Relaxed structures from a DFT study of these cases:
- cleavage on the (111) plane of MoSi2 (I4/mmm); C11b structure
- the (111) surface of MoSi2 (I4/mmm); C11b structure, cut between atomic planes 0.37 Å apart, with Si outermost on both sides

They can include metastable forms, forms that only their symmetry keeps from distorting, and reference structures, such as a clean host or a free molecule. Many lattices were held, and may come from another functional. Learned potentials proposed many of the starting structures, and made any amorphous part.

A slab (15 Mo and 30 Si atoms), relaxed in r2SCAN with the first 11 atoms held:
45
Lattice="4.5284 0 0 2.2642 8.1388 0 0 0 28.5" pbc="T T F"
Mo 2.264 1.89 12.416
Si 4.528 0.653 12.774
Si 4.528 7.511 13.145
Mo 2.264 6.274 13.504
Si 4.528 5.037 13.862
Si 2.264 3.756 14.233
Mo 4.528 2.52 14.591
Si 2.264 1.283 14.949
Si 4.528 0.002 15.32
Mo 4.528 6.904 15.678
Si 2.264 5.667 16.037
Si 4.528 6.908 6.471
Si 2.264 5.555 6.677
Mo 4.528 4.428 7.084
Si 2.264 3.169 7.367
Si 4.528 1.885 7.722
Mo 2.264 0.622 8.11
Si 2.264 7.541 8.217
Si 4.528 6.252 8.848
Mo 2.264 5.01 9.187
Si 4.528 3.775 9.504
Si 2.264 2.509 9.891
Mo 4.528 1.281 10.234
Si 2.264 0.029 10.577
Si 2.264 6.904 10.944
Mo 4.528 5.651 11.341
Si 2.264 4.406 11.696
Si 4.528 3.124 12.045
Si 4.528 4.394 16.402
Mo 2.264 3.149 16.748
Si 4.528 1.895 17.115
Si 2.264 0.629 17.513
Mo 2.264 7.515 17.851
Si 4.528 6.284 18.227
Si 2.264 5.025 18.601
Mo 4.528 3.769 18.901
Si 2.264 2.534 19.295
Si 4.528 1.252 19.664
Mo 2.264 0.047 19.978
Si 2.264 6.942 20.505
Si 4.528 5.603 20.737
Mo 2.264 4.359 21.015
Si 4.528 3.147 21.391
Si 2.264 1.842 21.748
Mo 4.528 0.714 22.079

A slab (15 Mo and 30 Si atoms), relaxed in r2SCAN with the first 11 atoms held:
45
Lattice="4.5284 0 0 2.2642 8.1388 0 0 0 28.4" pbc="T T F"
Si 4.528 0.653 12.403
Si 4.528 7.511 12.774
Mo 2.264 6.274 13.133
Si 4.528 5.037 13.491
Si 2.264 3.756 13.862
Mo 4.528 2.52 14.22
Si 2.264 1.283 14.578
Si 4.528 0.002 14.949
Mo 4.528 6.904 15.307
Si 2.264 5.667 15.666
Si 4.528 4.386 16.037
Si 2.264 5.322 6.163
Mo 4.528 4.419 6.695
Si 2.264 3.115 7.037
Si 4.528 1.901 7.395
Mo 2.264 0.663 7.808
Si 2.264 7.564 8.07
Si 4.528 6.292 8.274
Mo 2.264 5.006 8.812
Si 4.528 3.802 9.141
Si 2.264 2.516 9.517
Mo 4.528 1.279 9.894
Si 2.264 0.018 10.218
Si 2.264 6.891 10.577
Mo 4.528 5.657 10.967
Si 2.264 4.41 11.314
Si 4.528 3.144 11.69
Mo 2.264 1.889 12.056
Mo 2.264 3.151 16.384
Si 4.528 1.895 16.75
Si 2.264 0.629 17.126
Mo 2.264 7.522 17.473
Si 4.528 6.287 17.863
Si 2.264 5.021 18.222
Mo 4.528 3.761 18.546
Si 2.264 2.523 18.923
Si 4.528 1.237 19.299
Mo 2.264 0.033 19.628
Si 2.264 6.886 20.166
Si 4.528 5.614 20.37
Mo 2.264 4.377 20.632
Si 4.528 3.139 21.045
Si 2.264 1.924 21.404
Mo 4.528 0.621 21.745
Si 4.528 7.857 22.277
